Relaxed crystal structures

Ti3Sn (Pm-3n), relaxed in r2SCAN:
{"group": "Pm-3n", "cell": {"a": 5.269}, "sites": [["Ti", "6c", 0.25, 0, 0.5], ["Sn", "2a", 0, 0, 0]]}
